Relaxed surfaces of MnFe2Co3 (P-3m1)

Miller indices refer to the conventional cell with roughly a = 4.0 Å, c = 4.9 Å. A slab's termination, or an adsorbate's site, needn't be the most stable one. Unless it was free, the lattice is the bulk crystal's, which may come from another functional.

A (10-12) slab (15 Co, 10 Fe and 5 Mn atoms, net moment 72.6 μB), relaxed in r2SCAN:
30
Lattice="4.0214 0 0 0 8.5312 0 0 0 22.3703" pbc="T T F"
Mn 0 2.855 7.08
Co 2.011 1.369 7.165
Co 2.011 4.344 7.213
Fe 0 5.705 7.239
Co 2.011 7.096 7.18
Fe 0 8.518 7.256
Fe 2.011 2.836 9.119
Mn 2.011 0.004 9.173
Co 0 1.446 9.188
Co 0 4.259 9.168
Fe 2.011 5.696 9.187
Co 0 7.099 9.171
Fe 0 0.002 11.186
Co 2.011 1.423 11.185
Fe 0 2.845 11.185
Co 2.011 4.244 11.155
Mn 0 5.689 11.185
Co 2.011 7.134 11.216
Co 0 1.4 13.182
Mn 2.011 2.843 13.198
Co 0 4.279 13.199
Fe 2.011 5.682 13.183
Co 0 7.119 13.203
Fe 2.011 0.011 13.251
Fe 0 2.86 15.114
Fe 0 5.674 15.131
Co 2.011 1.478 15.206
Co 2.011 4.282 15.19
Co 2.011 7.034 15.158
Mn 0 8.523 15.29

A (10-12) slab with H added as an adsorbate (30 Co, 20 Fe, 1 H and 10 Mn atoms, net moment 144.8 μB), relaxed in r2SCAN with the first 36 atoms held:
61
Lattice="8.0428 0 0 0 8.5312 0 0 0 22.3703" pbc="T T F"
Mn 0 2.855 5.83
Mn 4.021 2.855 5.83
Co 2.011 1.369 5.915
Co 6.032 1.369 5.915
Co 2.011 7.096 5.93
Co 6.032 7.096 5.93
Co 2.011 4.344 5.963
Co 6.032 4.344 5.963
Fe 0 5.705 5.989
Fe 4.021 5.705 5.989
Fe 0 8.518 6.006
Fe 4.021 8.518 6.006
Mn 2.011 0.004 7.923
Mn 6.032 0.004 7.923
Co 0 1.446 7.938
Co 4.021 1.446 7.938
Fe 2.011 2.836 7.869
Fe 6.032 2.836 7.869
Co 0 4.259 7.918
Co 4.021 4.259 7.918
Fe 2.011 5.696 7.937
Fe 6.032 5.696 7.937
Co 0 7.099 7.921
Co 4.021 7.099 7.921
Fe 0 0.002 9.936
Fe 4.021 0.002 9.936
Co 2.011 1.423 9.935
Co 6.032 1.423 9.935
Fe 0 2.845 9.935
Fe 4.021 2.845 9.935
Co 2.011 4.244 9.905
Co 6.032 4.244 9.905
Mn 0 5.689 9.935
Mn 4.021 5.689 9.935
Co 2.011 7.134 9.966
Co 6.032 7.134 9.966
Co 0.002 1.403 11.928
Co 4.023 1.4 11.936
Mn 2.01 2.843 11.948
Mn 6.028 2.843 11.942
Co 4.021 4.28 11.945
Fe 2.009 5.681 11.933
Fe 6.035 5.68 11.931
Fe 2.012 0.01 12.001
Fe 6.031 0.011 11.996
Co 0.002 4.27 11.959
Co 0.002 7.122 11.958
Co 4.023 7.119 11.952
Fe 4.019 2.861 13.862
Fe 8.038 2.855 13.895
Co 2.007 4.282 13.936
Co 6.026 4.288 13.93
Fe 0.006 5.677 13.886
Fe 4.024 5.676 13.878
Co 2.006 7.037 13.904
Co 6.041 7.031 13.896
Mn 8.04 0.004 14.048
Co 2.051 1.473 13.956
Co 6.059 1.482 13.966
Mn 4.031 8.519 14.038
H 7.406 1.515 15.008

A (10-12) slab with H added as an adsorbate (30 Co, 20 Fe, 1 H and 10 Mn atoms, net moment 144.8 μB), relaxed in r2SCAN with the first 36 atoms held:
61
Lattice="8.0428 0 0 0 8.5312 0 0 0 22.3703" pbc="T T F"
Mn 0 2.855 5.83
Mn 4.021 2.855 5.83
Co 2.011 1.369 5.915
Co 6.032 1.369 5.915
Co 2.011 7.096 5.93
Co 6.032 7.096 5.93
Co 2.011 4.344 5.963
Co 6.032 4.344 5.963
Fe 0 5.705 5.989
Fe 4.021 5.705 5.989
Fe 0 8.518 6.006
Fe 4.021 8.518 6.006
Mn 2.011 0.004 7.923
Mn 6.032 0.004 7.923
Co 0 1.446 7.938
Co 4.021 1.446 7.938
Fe 2.011 2.836 7.869
Fe 6.032 2.836 7.869
Co 0 4.259 7.918
Co 4.021 4.259 7.918
Fe 2.011 5.696 7.937
Fe 6.032 5.696 7.937
Co 0 7.099 7.921
Co 4.021 7.099 7.921
Fe 0 0.002 9.936
Fe 4.021 0.002 9.936
Co 2.011 1.423 9.935
Co 6.032 1.423 9.935
Fe 0 2.845 9.935
Fe 4.021 2.845 9.935
Co 2.011 4.244 9.905
Co 6.032 4.244 9.905
Mn 0 5.689 9.935
Mn 4.021 5.689 9.935
Co 2.011 7.134 9.966
Co 6.032 7.134 9.966
Co 0.002 1.397 11.937
Co 4.021 1.398 11.936
Mn 2.011 2.841 11.942
Co 0 4.28 11.948
Co 4.022 4.279 11.948
Fe 2.011 5.684 11.928
Fe 6.032 5.682 11.939
Fe 2.011 0.01 11.958
Fe 6.032 0.011 12.014
Mn 6.032 2.841 11.955
Co 0 7.121 11.959
Co 4.022 7.12 11.958
Fe 0.006 2.864 13.868
Fe 4.015 2.865 13.867
Co 2.01 4.284 13.918
Co 6.033 4.283 13.94
Fe 0.003 5.671 13.886
Fe 4.018 5.669 13.885
Co 2.011 7.017 13.915
Co 6.03 7.042 13.92
Co 2.011 1.499 13.958
Co 6.031 1.472 13.968
Mn 0.02 8.525 14.063
Mn 4.005 8.525 14.055
H 2.018 8.521 14.803

A (10-12) slab with H added as an adsorbate (30 Co, 20 Fe, 1 H and 10 Mn atoms, net moment 145 μB), relaxed in r2SCAN with the first 36 atoms held:
61
Lattice="8.0428 0 0 0 8.5312 0 0 0 22.3703" pbc="T T F"
Mn 0 2.855 5.83
Mn 4.021 2.855 5.83
Co 2.011 1.369 5.915
Co 6.032 1.369 5.915
Co 2.011 7.096 5.93
Co 6.032 7.096 5.93
Co 2.011 4.344 5.963
Co 6.032 4.344 5.963
Fe 0 5.705 5.989
Fe 4.021 5.705 5.989
Fe 0 8.518 6.006
Fe 4.021 8.518 6.006
Mn 2.011 0.004 7.923
Mn 6.032 0.004 7.923
Co 0 1.446 7.938
Co 4.021 1.446 7.938
Fe 2.011 2.836 7.869
Fe 6.032 2.836 7.869
Co 0 4.259 7.918
Co 4.021 4.259 7.918
Fe 2.011 5.696 7.937
Fe 6.032 5.696 7.937
Co 0 7.099 7.921
Co 4.021 7.099 7.921
Fe 0 0.002 9.936
Fe 4.021 0.002 9.936
Co 2.011 1.423 9.935
Co 6.032 1.423 9.935
Fe 0 2.845 9.935
Fe 4.021 2.845 9.935
Co 2.011 4.244 9.905
Co 6.032 4.244 9.905
Mn 0 5.689 9.935
Mn 4.021 5.689 9.935
Co 2.011 7.134 9.966
Co 6.032 7.134 9.966
Co 4.021 1.398 11.929
Co 8.041 1.407 11.942
Mn 2.013 2.843 11.943
Mn 6.031 2.844 11.948
Co 8.039 4.279 11.947
Fe 2.012 5.682 11.929
Fe 6.03 5.681 11.933
Fe 2.009 0.011 11.998
Fe 6.033 0.011 12
Co 4.019 4.28 11.955
Co 4.021 7.121 11.951
Co 8.04 7.112 11.963
Co 2.015 1.472 13.942
Co 6.035 1.479 13.948
Fe 4.02 2.846 13.86
Fe 0.002 2.856 13.885
Co 5.988 4.283 13.95
Fe 0 5.679 13.904
Fe 4.017 5.686 13.878
Co 2.015 7.039 13.896
Co 6.035 7.034 13.901
Co 1.986 4.281 13.958
Mn 4.021 8.524 14.043
Mn 8.04 8.525 14.045
H 0.566 4.268 14.937

A (10-12) slab with S added as an adsorbate (30 Co, 20 Fe, 10 Mn and 1 S atoms, net moment 144.8 μB), relaxed in r2SCAN with the first 36 atoms held:
61
Lattice="8.0428 0 0 0 8.5312 0 0 0 22.3703" pbc="T T F"
Mn 0 2.855 5.83
Mn 4.021 2.855 5.83
Co 2.011 1.369 5.915
Co 6.032 1.369 5.915
Co 2.011 7.096 5.93
Co 6.032 7.096 5.93
Co 2.011 4.344 5.963
Co 6.032 4.344 5.963
Fe 0 5.705 5.989
Fe 4.021 5.705 5.989
Fe 0 8.518 6.006
Fe 4.021 8.518 6.006
Mn 2.011 0.004 7.923
Mn 6.032 0.004 7.923
Co 0 1.446 7.938
Co 4.021 1.446 7.938
Fe 2.011 2.836 7.869
Fe 6.032 2.836 7.869
Co 0 4.259 7.918
Co 4.021 4.259 7.918
Fe 2.011 5.696 7.937
Fe 6.032 5.696 7.937
Co 0 7.099 7.921
Co 4.021 7.099 7.921
Fe 0 0.002 9.936
Fe 4.021 0.002 9.936
Co 2.011 1.423 9.935
Co 6.032 1.423 9.935
Fe 0 2.845 9.935
Fe 4.021 2.845 9.935
Co 2.011 4.244 9.905
Co 6.032 4.244 9.905
Mn 0 5.689 9.935
Mn 4.021 5.689 9.935
Co 2.011 7.134 9.966
Co 6.032 7.134 9.966
Co 0.003 1.395 11.945
Co 4.018 1.395 11.944
Mn 2.011 2.842 11.933
Mn 6.032 2.841 11.946
Co -0.001 4.279 11.945
Co 4.022 4.279 11.944
Fe 2.011 5.675 11.918
Fe 6.032 5.681 11.928
Fe 2.01 0.01 11.96
Fe 6.032 0.01 12.013
Co 0.005 7.123 11.966
Co 4.016 7.122 11.965
Fe 4.023 2.868 13.863
Fe 8.042 2.868 13.863
Co 2.013 4.28 13.889
Co 6.033 4.283 13.925
Fe 4.026 5.667 13.883
Fe 8.037 5.667 13.884
Co 2.011 6.997 13.932
Co 6.032 7.022 13.893
Co 2.011 1.519 13.981
Co 6.031 1.486 13.952
Mn 4.047 8.517 14.115
Mn 8.016 8.517 14.118
S 2.006 8.501 15.512

A (10-12) slab (30 Co, 20 Fe and 10 Mn atoms, net moment 145 μB), relaxed in r2SCAN with the first 36 atoms held:
60
Lattice="8.0428 0 0 0 8.5312 0 0 0 22.3703" pbc="T T F"
Mn 0 2.855 5.83
Mn 4.021 2.855 5.83
Co 2.011 1.369 5.915
Co 6.032 1.369 5.915
Co 2.011 7.096 5.93
Co 6.032 7.096 5.93
Co 2.011 4.344 5.963
Co 6.032 4.344 5.963
Fe 0 5.705 5.989
Fe 4.021 5.705 5.989
Fe 0 8.518 6.006
Fe 4.021 8.518 6.006
Mn 2.011 0.004 7.923
Mn 6.032 0.004 7.923
Co 0 1.446 7.938
Co 4.021 1.446 7.938
Fe 2.011 2.836 7.869
Fe 6.032 2.836 7.869
Co 0 4.259 7.918
Co 4.021 4.259 7.918
Fe 2.011 5.696 7.937
Fe 6.032 5.696 7.937
Co 0 7.099 7.921
Co 4.021 7.099 7.921
Fe 0 0.002 9.936
Fe 4.021 0.002 9.936
Co 2.011 1.423 9.935
Co 6.032 1.423 9.935
Fe 0 2.845 9.935
Fe 4.021 2.845 9.935
Co 2.011 4.244 9.905
Co 6.032 4.244 9.905
Mn 0 5.689 9.935
Mn 4.021 5.689 9.935
Co 2.011 7.134 9.966
Co 6.032 7.134 9.966
Co 0.001 1.4 11.933
Co 4.022 1.4 11.933
Mn 2.011 2.842 11.948
Mn 6.032 2.843 11.947
Co 0.001 4.279 11.949
Co 4.021 4.279 11.949
Fe 2.011 5.683 11.933
Fe 6.032 5.682 11.932
Fe 2.011 0.011 12.003
Fe 6.032 0.011 12.002
Co 0.001 7.119 11.955
Co 4.021 7.119 11.955
Fe 0 2.859 13.862
Fe 4.022 2.859 13.862
Co 2.011 4.282 13.939
Co 6.033 4.282 13.94
Fe 0 5.674 13.881
Fe 4.022 5.674 13.881
Co 2.012 7.034 13.91
Co 6.033 7.032 13.906
Co 2.012 1.479 13.957
Co 6.032 1.48 13.954
Mn 4.024 8.524 14.044
Mn 8.042 8.524 14.045
